Relaxed surfaces of LuThNi10 (Pmmm)

Miller indices refer to the conventional cell with roughly a = 4.0 Å, b = 4.9 Å, c = 8.4 Å. A slab's termination, or an adsorbate's site, needn't be the most stable one. Unless it was free, the lattice is the bulk crystal's, which may come from another functional.

A (001) slab (1 Lu, 10 Ni and 1 Th atoms, net moment 3.1 μB), relaxed in RPBE with the first 6 atoms held:
12
Lattice="4.0188 0 0 0 4.937 0 0 0 22.717" pbc="T T F"
Ni 0 0 6.774
Ni 2.009 1.195 7.366
Ni 2.009 3.742 7.366
Ni 0 2.469 7.745
Lu 0 0 9.383
Ni 2.009 2.469 9.383
Ni 0 2.469 10.769
Ni 2.009 1.243 11.517
Ni 2.009 3.694 11.517
Ni 0 0 12.245
Th 0 2.469 13.488
Ni 2.009 0 13.617

A (001) slab with H added as an adsorbate (1 H, 2 Lu, 20 Ni and 2 Th atoms, net moment 6.3 μB), relaxed in RPBE with the first 12 atoms held:
25
Lattice="4.0188 4.937 0 -4.0188 4.937 0 0 0 22.717" pbc="T T F"
Ni 0 0 6.774
Ni 0 4.937 6.774
Ni -2.009 3.742 7.366
Ni 2.009 3.742 7.366
Ni -2.009 6.132 7.366
Ni 2.009 6.132 7.366
Ni 0 2.469 7.745
Ni 0 7.406 7.745
Lu 0 0 9.383
Ni -2.009 2.469 9.383
Ni 2.009 2.469 9.383
Lu 0 4.937 9.383
Ni -0.006 2.461 10.769
Ni 0.005 7.398 10.768
Ni 2.009 3.652 11.547
Ni -2.01 6.133 11.452
Ni 2.009 6.144 11.487
Ni -2.01 3.66 11.605
Ni 0.001 4.889 12.221
Ni -0.001 9.826 12.222
Th 0.037 2.383 13.504
Th -0.037 7.32 13.504
Ni 2.009 4.991 13.601
Ni -2.009 5.1 13.654
H -2.009 6.23 14.808

A (001) slab with H added as an adsorbate (1 H, 2 Lu, 20 Ni and 2 Th atoms, net moment 6.2 μB), relaxed in RPBE with the first 12 atoms held:
25
Lattice="4.0188 4.937 0 -4.0188 4.937 0 0 0 22.717" pbc="T T F"
Ni 0 0 6.774
Ni 0 4.937 6.774
Ni -2.009 3.742 7.366
Ni 2.009 3.742 7.366
Ni -2.009 6.132 7.366
Ni 2.009 6.132 7.366
Ni 0 2.469 7.745
Ni 0 7.406 7.745
Lu 0 0 9.383
Ni -2.009 2.469 9.383
Ni 2.009 2.469 9.383
Lu 0 4.937 9.383
Ni 0 2.469 10.769
Ni 0 7.406 10.769
Ni -2.009 3.696 11.532
Ni 2.009 3.689 11.515
Ni -2.009 6.178 11.532
Ni 2.009 6.185 11.515
Ni -4.017 4.937 12.216
Ni -0.002 4.937 12.216
Th 0 2.469 13.505
Th 0 7.406 13.505
Ni 2.009 4.937 13.593
Ni -2.009 4.937 13.674
H -2.009 4.937 15.205

A (001) slab with S added as an adsorbate (2 Lu, 20 Ni, 1 S and 2 Th atoms, net moment 6.1 μB), relaxed in RPBE with the first 12 atoms held:
25
Lattice="4.0188 4.937 0 -4.0188 4.937 0 0 0 22.717" pbc="T T F"
Ni 0 0 6.774
Ni 0 4.937 6.774
Ni -2.009 3.742 7.366
Ni 2.009 3.742 7.366
Ni -2.009 6.132 7.366
Ni 2.009 6.132 7.366
Ni 0 2.469 7.745
Ni 0 7.406 7.745
Lu 0 0 9.383
Ni -2.009 2.469 9.383
Ni 2.009 2.469 9.383
Lu 0 4.937 9.383
Ni 0 2.428 10.763
Ni 0 7.446 10.763
Ni -1.966 3.697 11.526
Ni 1.965 3.697 11.526
Ni -1.966 6.177 11.526
Ni 1.965 6.177 11.526
Ni 0 0 12.035
Ni 0 4.937 12.384
Th -0.001 2.441 13.518
Th -0.001 7.433 13.518
Ni -2.191 4.937 13.663
Ni 2.19 4.937 13.663
S 0 0 15.087

A (001) slab with S added as an adsorbate (2 Lu, 20 Ni, 1 S and 2 Th atoms, net moment 6.6 μB), relaxed in RPBE with the first 12 atoms held:
25
Lattice="4.0188 4.937 0 -4.0188 4.937 0 0 0 22.717" pbc="T T F"
Ni 0 0 6.774
Ni 0 4.937 6.774
Ni -2.009 3.742 7.366
Ni 2.009 3.742 7.366
Ni -2.009 6.132 7.366
Ni 2.009 6.132 7.366
Ni 0 2.469 7.745
Ni 0 7.406 7.745
Lu 0 0 9.383
Ni -2.009 2.469 9.383
Ni 2.009 2.469 9.383
Lu 0 4.937 9.383
Ni -0.001 2.475 10.791
Ni 0.001 7.412 10.791
Ni 2.009 3.735 11.446
Ni -2.009 3.736 11.483
Ni -2.009 6.196 11.544
Ni 2.009 6.213 11.565
Ni 0 0.046 12.208
Ni 0 4.983 12.208
Th -0.003 2.513 13.583
Ni 2.009 4.761 13.578
Th 0.003 7.45 13.583
Ni -2.009 4.894 13.655
S -2.009 3.415 15.328

A (001) slab with C added as an adsorbate (1 C, 2 Lu, 20 Ni and 2 Th atoms, net moment 3.6 μB), relaxed in RPBE with the first 12 atoms held:
25
Lattice="4.0188 4.937 0 -4.0188 4.937 0 0 0 22.717" pbc="T T F"
Ni -2.009 4.937 6.61
Ni 2.009 4.937 6.61
Th 0 2.469 6.735
Th 0 7.406 6.735
Ni 0 0 7.973
Ni 0 4.937 7.973
Ni -2.009 3.71 8.727
Ni 2.009 3.71 8.727
Ni -2.009 6.164 8.727
Ni 2.009 6.164 8.727
Ni 0 2.469 9.431
Ni 0 7.406 9.431
Lu 0 5 10.749
Ni -1.973 7.377 10.841
Ni 1.974 7.377 10.841
Lu 0 9.857 10.926
Ni 0 2.656 12.315
Ni 0.001 7.278 12.473
Ni -2.017 3.739 12.809
Ni 2.018 3.739 12.81
Ni -2.178 6.134 12.989
Ni 2.18 6.135 12.99
C 0.001 1.177 13.349
Ni 0.001 4.976 13.358
Ni 0.001 9.365 13.817

A (001) slab with C added as an adsorbate (1 C, 2 Lu, 20 Ni and 2 Th atoms, net moment 5.3 μB), relaxed in RPBE with the first 12 atoms held:
25
Lattice="4.0188 4.937 0 -4.0188 4.937 0 0 0 22.717" pbc="T T F"
Ni 0 0 6.774
Ni 0 4.937 6.774
Ni -2.009 3.742 7.366
Ni 2.009 3.742 7.366
Ni -2.009 6.132 7.366
Ni 2.009 6.132 7.366
Ni 0 2.469 7.745
Ni 0 7.406 7.745
Lu 0 0 9.383
Ni -2.009 2.469 9.383
Ni 2.009 2.469 9.383
Lu 0 4.937 9.383
Ni 0 2.494 10.778
Ni 0 7.381 10.779
Ni -2.047 3.695 11.532
Ni 2.047 3.695 11.532
Ni -2.047 6.183 11.534
Ni 2.047 6.183 11.534
Ni 0 4.939 12.111
Ni 0 0 12.352
Th 0 2.412 13.54
Th 0 7.462 13.539
Ni -1.817 4.94 13.686
Ni 1.817 4.94 13.686
C 0 4.935 14.132

A (001) slab with C added as an adsorbate (1 C, 2 Lu, 20 Ni and 2 Th atoms, net moment 3.5 μB), relaxed in RPBE with the first 12 atoms held:
25
Lattice="4.0188 4.937 0 -4.0188 4.937 0 0 0 22.717" pbc="T T F"
Ni -2.009 4.937 6.61
Ni 2.009 4.937 6.61
Th 0 2.469 6.735
Th 0 7.406 6.735
Ni 0 0 7.973
Ni 0 4.937 7.973
Ni -2.009 3.71 8.727
Ni 2.009 3.71 8.727
Ni -2.009 6.164 8.727
Ni 2.009 6.164 8.727
Ni 0 2.469 9.431
Ni 0 7.406 9.431
Ni -2.009 2.509 10.817
Ni -2.009 7.367 10.817
Lu -4.012 4.936 10.888
Lu -0.007 4.936 10.888
Ni 0 2.469 12.36
Ni 0 7.406 12.36
Ni 2.009 3.556 12.915
Ni -2.009 3.791 12.858
Ni -2.009 6.08 12.857
Ni 2.009 6.315 12.911
Ni 0.137 4.937 13.651
Ni 3.882 4.937 13.651
C 2.009 4.936 14.034

A (001) slab (2 Lu, 20 Ni and 2 Th atoms, net moment 6.4 μB), relaxed in RPBE with the first 12 atoms held:
24
Lattice="4.0188 4.937 0 -4.0188 4.937 0 0 0 22.717" pbc="T T F"
Ni -2.009 4.937 6.61
Ni 2.009 4.937 6.61
Th 0 2.469 6.735
Th 0 7.406 6.735
Ni 0 0 7.973
Ni 0 4.937 7.973
Ni -2.009 3.71 8.727
Ni 2.009 3.71 8.727
Ni -2.009 6.164 8.727
Ni 2.009 6.164 8.727
Ni 0 2.469 9.431
Ni 0 7.406 9.431
Ni -2.009 2.468 10.848
Ni 2.01 2.468 10.848
Lu -4.018 4.936 10.828
Lu 0 4.938 10.829
Ni 0 2.469 12.471
Ni 0.001 7.407 12.481
Ni -2.008 3.744 12.858
Ni 2.01 3.744 12.859
Ni -2.008 6.131 12.859
Ni 2.01 6.131 12.86
Ni -4.018 4.936 13.441
Ni 0.001 4.937 13.442

A (113) slab (5 Lu, 50 Ni and 5 Th atoms, net moment 18.6 μB), relaxed in r2SCAN:
60
Lattice="6.2395 0 0 1.1979 12.424 0 0 0 26.0052" pbc="T T F"
Ni 7.234 12.231 8.083
Th 1.859 1.696 8.887
Ni 5.064 1.734 8.919
Ni 6.828 10.001 8.869
Ni 2.778 11.026 8.909
Ni 5.003 12.028 8.858
Ni 6.208 3.923 8.952
Ni 2.108 4.947 8.988
Ni 4.425 5.833 8.956
Ni 5.678 7.812 8.972
Lu 2.395 7.832 9.086
Ni 4.002 3.697 9.847
Ni 4.636 9.813 9.815
Ni 3.706 1.575 10.923
Ni 5.897 2.648 10.942
Ni 1.863 3.591 10.934
Ni 4.357 7.697 10.933
Ni 6.562 8.729 10.921
Ni 2.495 9.761 10.925
Ni 3.728 11.873 10.904
Th 6.825 11.88 10.931
Ni 3.139 5.653 10.96
Lu 6.228 5.652 11.034
Ni 1.553 1.45 11.951
Ni 2.178 7.613 11.977
Ni 3.435 0.358 12.993
Ni 5.611 1.392 12.992
Ni 0.641 3.42 13.003
Lu 3.76 3.42 13.003
Ni 1.91 5.448 13.013
Ni 4.086 6.481 13.012
Ni 6.234 7.556 13.009
Ni 1.24 9.632 13.003
Th 4.359 9.632 13.003
Ni 2.485 11.707 12.996
Ni 6.54 11.651 14.028
Ni 5.968 5.389 14.054
Lu 1.293 1.187 14.971
Ni 4.382 1.186 15.045
Ni 5.658 3.248 15.071
Ni 1.623 4.192 15.063
Ni 3.814 5.265 15.082
Th 1.894 7.383 15.074
Ni 4.991 7.391 15.101
Ni 6.224 9.503 15.081
Ni 2.156 10.534 15.084
Ni 4.361 11.566 15.073
Ni 3.519 3.142 16.159
Ni 4.082 9.451 16.19
Lu 6.324 11.431 16.919
Ni 3.095 1.006 17.049
Ni 5.413 1.892 17.017
Ni 3.041 11.452 17.033
Ni 1.313 2.916 17.053
Ni 2.457 5.106 17.086
Th 5.662 5.144 17.118
Ni 3.715 7.235 17.147
Ni 5.941 8.238 17.096
Ni 1.891 9.262 17.136
Ni 1.485 7.032 17.922

A (111) slab (4 Lu, 40 Ni and 4 Th atoms, net moment 14.5 μB), relaxed in r2SCAN with the first 20 atoms held:
48
Lattice="6.2395 0 0 2.4791 8.9317 0 0 0 27.0751" pbc="T T F"
Ni 1.281 3.205 11.638
Ni 5.641 7.61 11.616
Th 3.161 1.335 12.582
Ni 6.281 1.335 12.582
Ni 5.351 3.604 12.604
Ni 4.401 5.801 12.582
Lu 7.521 5.801 12.582
Ni 3.451 7.997 12.561
Ni 3.161 3.992 13.549
Ni 7.521 8.396 13.526
Ni 0.972 3.087 14.024
Ni 5.351 7.47 14.01
Ni 5.042 2.161 14.507
Ni 3.161 6.566 14.485
Ni 7.212 6.954 15.43
Th 0.682 0.291 15.452
Ni 3.802 0.291 15.452
Ni 2.871 2.56 15.473
Ni 1.922 4.757 15.452
Lu 5.042 4.757 15.452
Ni 1.968 6.115 8.009
Ni 1.569 0.6 8.396
Ni 5.931 5.207 8.38
Ni 3.742 4.386 8.786
Ni 8.202 8.534 8.79
Th 5.611 2.377 9.599
Ni 3.499 0.165 9.715
Ni 2.564 2.388 9.68
Ni 1.575 4.604 9.718
Ni 6.88 6.84 9.769
Lu 3.746 6.834 9.897
Ni 1.282 0.57 10.666
Ni 5.639 4.976 10.687
Ni 3.448 4.113 11.14
Ni 7.836 8.535 11.142
Ni 6.915 2.955 16.412
Ni 5.091 7.364 16.444
Ni 2.867 6.425 16.848
Ni 4.713 2.024 16.924
Ni 2.522 1.029 17.384
Ni 6.898 5.579 17.45
Lu 2.729 3.729 18.038
Ni 6.612 1.471 18.234
Ni 5.652 3.734 18.213
Ni 4.658 5.876 18.265
Ni 3.698 8.161 18.279
Th 6.939 8.297 18.268
Ni 2.387 6.333 19.078

A (120) slab (5 Lu, 50 Ni and 5 Th atoms, net moment 18.5 μB), relaxed in r2SCAN with the first 14 atoms held:
60
Lattice="8.3937 0 0 0 9.2378 0 0 0 25.9314" pbc="T T F"
Ni 4.197 2.484 11.935
Ni 0 7.102 11.935
Ni 2.057 1.855 12.955
Ni 6.337 1.855 12.955
Lu 0 4.158 12.966
Ni 2.762 4.158 12.966
Ni 5.632 4.158 12.966
Ni 2.057 6.461 12.976
Ni 6.337 6.461 12.976
Ni 1.37 8.777 12.966
Th 4.197 8.777 12.966
Ni 7.024 8.777 12.966
Ni 0 1.214 13.997
Ni 4.197 5.833 13.997
Ni 0 0.339 8.086
Ni 1.394 2.063 8.871
Th 4.197 2.066 8.861
Ni 7 2.063 8.871
Ni 2.16 4.383 8.921
Ni 6.234 4.383 8.921
Ni 2.878 6.649 8.884
Ni 5.516 6.649 8.884
Ni 2.024 8.953 8.906
Ni 6.369 8.953 8.906
Lu 0 6.859 9.026
Ni 0 3.792 9.828
Ni 4.197 8.422 9.777
Lu 0 0.821 10.914
Ni 2.801 0.834 10.874
Ni 5.593 0.834 10.874
Ni 2.053 3.111 10.916
Ni 6.341 3.111 10.916
Ni 1.364 5.436 10.904
Th 4.197 5.429 10.926
Ni 7.03 5.436 10.904
Ni 2.087 7.733 10.891
Ni 6.306 7.733 10.891
Ni 2.08 0.57 15.044
Ni 6.313 0.57 15.044
Ni 1.365 2.883 15.021
Th 4.197 2.867 15.029
Ni 7.029 2.883 15.021
Ni 2.054 5.216 15.028
Ni 6.34 5.216 15.028
Lu 0 7.486 14.956
Ni 2.792 7.482 15.058
Ni 5.601 7.482 15.058
Ni 0 4.529 16.08
Ni 4.197 9.106 16.177
Lu 0 1.531 16.891
Ni 2.112 3.96 17.04
Ni 6.282 3.96 17.04
Ni 1.294 6.289 17.031
Ni 7.1 6.289 17.031
Ni 1.957 8.557 17.006
Ni 6.437 8.557 17.006
Ni 2.825 1.626 17.089
Ni 5.568 1.626 17.089
Th 4.197 6.18 17.066
Ni 4.197 3.409 17.882

A (122) slab (6 Lu, 60 Ni and 6 Th atoms, net moment 22.2 μB), relaxed in r2SCAN with the first 27 atoms held:
72
Lattice="9.2378 0 0 -2.5399 9.3523 0 0 0 26.1213" pbc="T T F"
Th 7.159 1.948 10.908
Lu 5.889 6.624 10.908
Ni 2.54 3.235 11.54
Ni 1.27 7.853 11.512
Ni 0.865 1.493 11.833
Ni 4.843 3.873 11.842
Ni -0.405 6.169 11.833
Ni -1.046 8.475 11.806
Ni 3.586 8.465 11.824
Ni 0.237 3.863 11.861
Ni 5.889 9.103 12.126
Ni 7.159 4.485 12.155
Th 3.81 1.038 12.759
Lu 2.54 5.714 12.759
Ni 8.429 2.326 13.391
Ni 7.159 6.944 13.363
Ni 6.754 0.583 13.684
Ni 1.494 2.963 13.693
Ni 6.126 2.954 13.712
Ni 5.484 5.26 13.684
Ni 0.237 7.556 13.675
Ni 4.843 7.565 13.657
Ni 3.81 3.576 14.005
Ni 2.54 8.193 13.977
Th 0.461 0.129 14.61
Lu -0.809 4.805 14.61
Ni 3.81 6.034 15.214
Ni 1.344 0.34 7.948
Ni 0.07 5.065 7.973
Ni 3.603 0.915 8.22
Ni 8.282 1.019 8.201
Ni 7.658 3.316 8.21
Ni 2.313 5.72 8.24
Ni 7.01 5.716 8.231
Ni 6.399 7.967 8.226
Ni 5.971 1.618 8.559
Ni 4.687 6.3 8.565
Th 1.312 2.876 9.005
Lu -0.1 7.502 9.185
Ni 5.788 4.122 9.475
Ni 4.53 8.727 9.458
Ni 0.203 0.021 9.999
Ni 4.843 0.041 9.992
Ni 4.212 2.407 9.981
Ni -1.087 4.765 10.017
Ni 3.585 4.768 10.018
Ni 2.954 7.064 10.033
Ni 2.515 0.682 10.272
Ni 1.256 5.368 10.298
Ni 5.08 1.385 15.251
Ni 7.372 2.05 15.548
Ni 2.145 4.351 15.548
Ni 6.115 6.638 15.526
Ni 1.505 6.663 15.518
Ni 2.783 2.031 15.578
Ni 0.879 9.006 15.561
Ni 0.449 2.672 15.843
Ni -0.814 7.271 15.824
Lu 5.188 3.916 16.365
Th 3.896 8.585 16.475
Ni 1.714 0.435 17.14
Ni 0.411 5.15 17.089
Ni 7.997 3.46 17.327
Ni 7.34 5.717 17.312
Ni 6.715 8.103 17.348
Ni 4.051 1.1 17.38
Ni 8.662 1.097 17.356
Ni 2.76 5.778 17.358
Ni 6.304 1.735 17.616
Ni 5.022 6.36 17.588
Lu 1.878 3.036 17.975
Th 0.451 7.619 18.083

A (113) slab (5 Lu, 50 Ni and 5 Th atoms, net moment 18.5 μB), relaxed in r2SCAN with the first 24 atoms held:
60
Lattice="6.2395 0 0 1.1979 12.424 0 0 0 24.9645" pbc="T T F"
Ni 3.12 5.671 10.94
Lu 6.239 5.671 10.94
Ni 4.359 7.722 10.918
Ni 6.548 8.743 10.915
Ni 2.479 9.788 10.913
Ni 3.719 11.883 10.94
Th 6.838 11.883 10.94
Ni 3.76 1.554 10.966
Ni 5.931 2.598 10.965
Ni 1.88 3.62 10.961
Ni 2.17 7.629 11.936
Ni 1.59 1.461 12.007
Ni 3.451 0.347 13.028
Ni 5.641 1.369 13.024
Ni 0.641 3.42 13.003
Lu 3.76 3.42 13.003
Ni 1.88 5.471 12.981
Ni 4.069 6.492 12.977
Ni 6.239 7.537 12.976
Ni 1.24 9.632 13.003
Th 4.359 9.632 13.003
Ni 2.479 11.727 13.029
Ni 5.931 5.378 13.998
Ni 6.548 11.634 14.07
Ni 6.607 5.995 8.105
Ni 7.22 12.24 8.066
Th 1.887 1.737 8.894
Ni 5.064 1.716 8.94
Ni 6.221 3.831 8.925
Ni 4.409 5.816 8.915
Ni 5.658 7.888 8.941
Ni 6.815 10.035 8.874
Ni 2.768 11.071 8.92
Ni 4.992 12.05 8.88
Ni 2.172 4.901 8.96
Lu 2.386 7.823 9.032
Ni 4.619 9.856 9.829
Ni 4.038 3.68 9.896
Lu 1.303 1.195 15.003
Ni 1.602 4.215 15.044
Th 1.894 7.387 15.039
Ni 4.376 1.188 15.071
Ni 5.642 3.246 15.063
Ni 3.791 5.276 15.062
Ni 4.991 7.38 15.078
Ni 6.238 9.483 15.093
Ni 2.177 10.505 15.103
Ni 4.365 11.552 15.094
Ni 3.487 3.161 16.154
Ni 4.112 9.42 16.219
Lu 6.337 11.446 16.914
Ni 5.388 1.923 17.038
Th 5.664 5.126 17.04
Ni 2.409 5.168 17.048
Ni 3.084 1.011 17.074
Ni 1.284 2.965 17.06
Ni 3.695 7.202 17.092
Ni 6 8.166 17.071
Ni 1.894 9.212 17.103
Ni 3.059 11.427 17.059

A (100) slab (3 Lu, 30 Ni and 3 Th atoms, net moment 10.4 μB), relaxed in r2SCAN with the first 12 atoms held:
36
Lattice="4.8438 0 0 0 8.3937 0 0 0 25.4525" pbc="T T F"
Ni 2.422 0 11.743
Ni 1.199 2.057 11.743
Ni 3.645 2.057 11.743
Ni 0 4.197 11.743
Ni 1.199 6.337 11.743
Ni 3.645 6.337 11.743
Lu 0 0 13.709
Ni 2.422 1.37 13.709
Ni 0 2.762 13.709
Th 2.422 4.197 13.709
Ni 0 5.632 13.709
Ni 2.422 7.024 13.709
Ni 2.422 0 7.877
Ni 1.2 2.061 7.871
Ni 3.644 2.061 7.871
Ni 0 4.197 7.864
Ni 1.2 6.332 7.871
Ni 3.644 6.332 7.871
Th 2.422 4.197 9.632
Lu 0 0 9.725
Ni 2.422 1.362 9.79
Ni 0 2.757 9.799
Ni 0 5.636 9.799
Ni 2.422 7.031 9.79
Ni 2.422 0 15.7
Ni 1.2 2.069 15.672
Ni 3.644 2.069 15.672
Ni 0 4.197 15.669
Ni 1.2 6.325 15.672
Ni 3.644 6.325 15.672
Lu 0 0 17.344
Ni 2.422 1.489 17.622
Ni 0 2.821 17.613
Ni 0 5.572 17.613
Ni 2.422 6.905 17.622
Th 2.422 4.197 17.716

A (121) slab (6 Lu, 60 Ni and 6 Th atoms, net moment 21.3 μB), relaxed in r2SCAN with the first 27 atoms held:
72
Lattice="9.2378 0 0 3.349 8.6433 0 0 0 27.3095" pbc="T T F"
Ni 10.508 6.329 11.489
Ni 4.214 3.338 11.815
Lu 5.889 7.659 11.815
Ni 7.159 0.346 12.142
Ni 4.843 1.016 12.296
Ni 9.475 1.011 12.316
Ni 2.54 1.698 12.474
Th 7.159 3.092 12.817
Ni 8.833 7.413 12.817
Ni 2.54 4.485 13.159
Ni 4.843 5.172 13.317
Ni 9.475 5.167 13.337
Ni 7.159 5.837 13.491
Ni 10.103 2.845 13.818
Lu 11.778 7.167 13.818
Ni 7.159 8.497 14.145
Ni 1.494 0.524 14.299
Ni 6.126 0.519 14.319
Ni 8.429 1.206 14.477
Th 3.81 2.599 14.819
Ni 5.484 6.921 14.819
Ni 8.429 3.993 15.162
Ni 6.126 4.675 15.34
Ni 10.732 4.68 15.32
Ni 3.81 5.345 15.494
Ni 6.754 2.353 15.821
Lu 8.429 6.675 15.821
Ni 1.811 4.268 8.042
Lu 12.469 8.636 8.16
Ni 4.659 1.424 8.259
Ni 6.956 1.897 8.38
Ni 2.309 2.013 8.368
Ni 9.242 2.767 8.47
Th 4.561 4.134 8.813
Ni 6.332 8.396 8.883
Ni 9.254 5.377 9.117
Ni 11.543 6.161 9.298
Ni 6.983 6.203 9.377
Ni 4.682 6.796 9.502
Ni 7.519 3.845 9.744
Lu 9.159 8.115 9.878
Ni 1.279 0.82 10.167
Ni 3.589 1.515 10.327
Ni 8.199 1.533 10.305
Ni 5.869 2.222 10.45
Th 10.486 3.586 10.822
Ni 12.168 7.897 10.813
Ni 5.867 4.963 11.111
Ni 3.575 5.644 11.314
Ni 8.196 5.652 11.295
Ni 3.823 8.001 16.154
Ni 2.767 0.047 16.332
Ni 7.375 0.031 16.303
Ni 5.095 0.729 16.512
Th 9.71 2.129 16.779
Ni 11.392 6.448 16.825
Ni 5.108 3.475 17.178
Ni 2.784 4.167 17.328
Ni 7.411 4.174 17.285
Ni 9.781 4.921 17.642
Lu 5.178 6.209 17.731
Ni 3.447 1.824 17.887
Ni 9.652 7.48 18.133
Ni 7.331 8.114 18.247
Ni 11.99 8.284 18.263
Ni 1.668 0.343 18.453
Ni 7.922 5.91 18.73
Th 6.388 1.538 18.769
Ni 1.661 2.932 19.012
Ni 8.589 3.544 19.202
Ni 4.025 3.642 19.244
Ni 6.295 4.195 19.349

A (122) slab (6 Lu, 60 Ni and 6 Th atoms, net moment 21.8 μB), relaxed in r2SCAN with the first 26 atoms held:
72
Lattice="9.2378 0 0 -2.5399 9.3523 0 0 0 26.7253" pbc="T T F"
Th 1.27 2.857 11.512
Lu 0 7.533 11.512
Ni 5.889 4.145 12.144
Ni 4.619 8.763 12.116
Ni 0.237 0.023 12.428
Ni 4.843 0.032 12.41
Ni 4.214 2.402 12.437
Ni -1.046 4.782 12.446
Ni 2.944 7.079 12.437
Ni 3.586 4.773 12.465
Ni 2.54 0.66 12.73
Ni 1.27 5.395 12.759
Th 7.159 1.948 13.363
Lu 5.889 6.624 13.363
Ni 2.54 3.235 13.995
Ni 1.27 7.853 13.967
Ni 0.865 1.493 14.288
Ni 0.237 3.863 14.316
Ni 4.843 3.873 14.297
Ni -0.405 6.169 14.288
Ni -1.046 8.475 14.261
Ni 3.586 8.465 14.279
Ni 7.159 4.485 14.61
Ni 5.889 9.103 14.581
Th 3.81 1.038 15.214
Lu 2.54 5.714 15.214
Lu 6.618 9.329 8.175
Ni 4.653 1.244 8.525
Ni 3.42 5.978 8.571
Ni 6.956 1.722 8.781
Ni 2.298 1.878 8.791
Ni 1.776 4.211 8.817
Ni 1.114 6.637 8.834
Ni 5.636 6.72 8.801
Ni 0.42 8.881 8.814
Ni 0.007 2.603 9.056
Ni -1.207 7.147 9.095
Th 4.641 3.77 9.597
Lu 3.261 8.428 9.762
Ni -0.098 5.033 10.092
Ni 1.295 0.307 10.308
Ni 3.6 0.947 10.592
Ni 8.215 0.969 10.585
Ni 7.547 3.324 10.564
Ni 2.269 5.679 10.613
Ni 6.917 5.672 10.604
Ni 6.315 7.977 10.621
Ni 5.884 1.61 10.886
Ni 4.607 6.27 10.888
Ni 7.152 6.956 15.831
Ni 8.439 2.316 15.864
Ni 6.737 0.572 16.134
Ni 1.516 2.972 16.135
Ni 5.495 5.272 16.139
Ni 0.223 7.553 16.113
Ni 4.828 7.563 16.099
Ni 6.141 2.949 16.175
Ni 2.525 8.175 16.398
Ni 3.881 3.605 16.614
Lu -0.7 4.845 16.952
Th 0.516 0.136 17.081
Ni 5.029 1.432 17.689
Ni 3.774 6.016 17.657
Ni 2.711 1.972 17.935
Ni 2.035 4.388 17.898
Ni 1.458 6.645 17.902
Ni 6.072 6.813 17.949
Ni 0.852 9.021 17.939
Ni 7.419 1.872 17.965
Ni 0.397 2.638 18.19
Ni -0.857 7.303 18.178
Th 3.744 8.532 18.66

A (001) slab (2 Lu, 20 Ni and 2 Th atoms, net moment 6.9 μB), relaxed in r2SCAN with the first 9 atoms held:
24
Lattice="3.933 0 0 0 4.8438 0 0 0 30.9727" pbc="T T F"
Ni 1.966 1.199 12.629
Ni 1.966 3.645 12.629
Ni 0 0 13.334
Ni 1.966 0 14.769
Th 0 2.422 14.769
Ni 0 0 16.204
Ni 1.966 1.199 16.909
Ni 1.966 3.645 16.909
Ni 0 2.422 17.596
Ni 0 0 8.034
Ni 1.966 1.172 8.579
Ni 1.966 3.672 8.579
Ni 0 2.422 8.982
Ni 1.966 2.422 10.55
Lu 0 0 10.603
Ni 0 2.422 11.934
Lu 0 0 18.962
Ni 1.966 2.422 18.964
Ni 0 2.422 20.33
Ni 1.966 1.212 21.032
Ni 1.966 3.632 21.032
Ni 0 0 21.756
Th 0 2.422 23.029
Ni 1.966 0 23.093

A (102) slab (4 Lu, 40 Ni and 4 Th atoms, net moment 14.5 μB), relaxed in r2SCAN with the first 16 atoms held:
48
Lattice="4.8438 0 0 0 11.5034 0 0 0 26.1908" pbc="T T F"
Ni 2.422 7.124 11.645
Ni 0 1.42 11.689
Ni 2.422 4.78 12.143
Ni 0 10.532 12.143
Ni 2.422 2.436 12.641
Ni 0 8.14 12.597
Ni 1.199 6.281 13.55
Ni 3.645 6.281 13.55
Ni 1.199 0.59 13.606
Ni 3.645 0.59 13.606
Lu 0 3.435 13.578
Th 2.422 9.187 13.578
Ni 2.422 4.435 14.514
Ni 0 10.234 14.559
Ni 2.422 2.091 15.013
Ni 0 7.842 15.013
Ni 1.238 0.246 7.918
Ni 3.606 0.246 7.918
Th 2.422 2.977 8.005
Ni 1.183 5.989 7.957
Ni 3.661 5.989 7.957
Lu 0 8.609 8.143
Ni 0 4.151 8.802
Ni 2.422 9.891 8.782
Ni 0 1.76 9.227
Ni 2.422 7.49 9.242
Ni 0 10.821 9.71
Ni 2.422 5.11 9.759
Th 2.422 0.354 10.746
Ni 1.207 3.262 10.719
Ni 3.637 3.262 10.719
Ni 1.2 8.961 10.682
Ni 3.644 8.961 10.682
Lu 0 6.091 10.753
Ni 0 5.454 15.438
Ni 2.422 11.258 15.477
Lu 0 0.776 16.325
Ni 1.197 3.582 16.396
Ni 3.647 3.582 16.396
Th 2.422 6.445 16.487
Ni 1.19 9.417 16.473
Ni 3.653 9.417 16.473
Ni 2.422 1.843 17.502
Ni 0 7.57 17.481
Ni 0 5.158 17.778
Ni 2.422 10.981 17.773
Ni 0 2.676 18.165
Ni 2.422 8.498 18.201
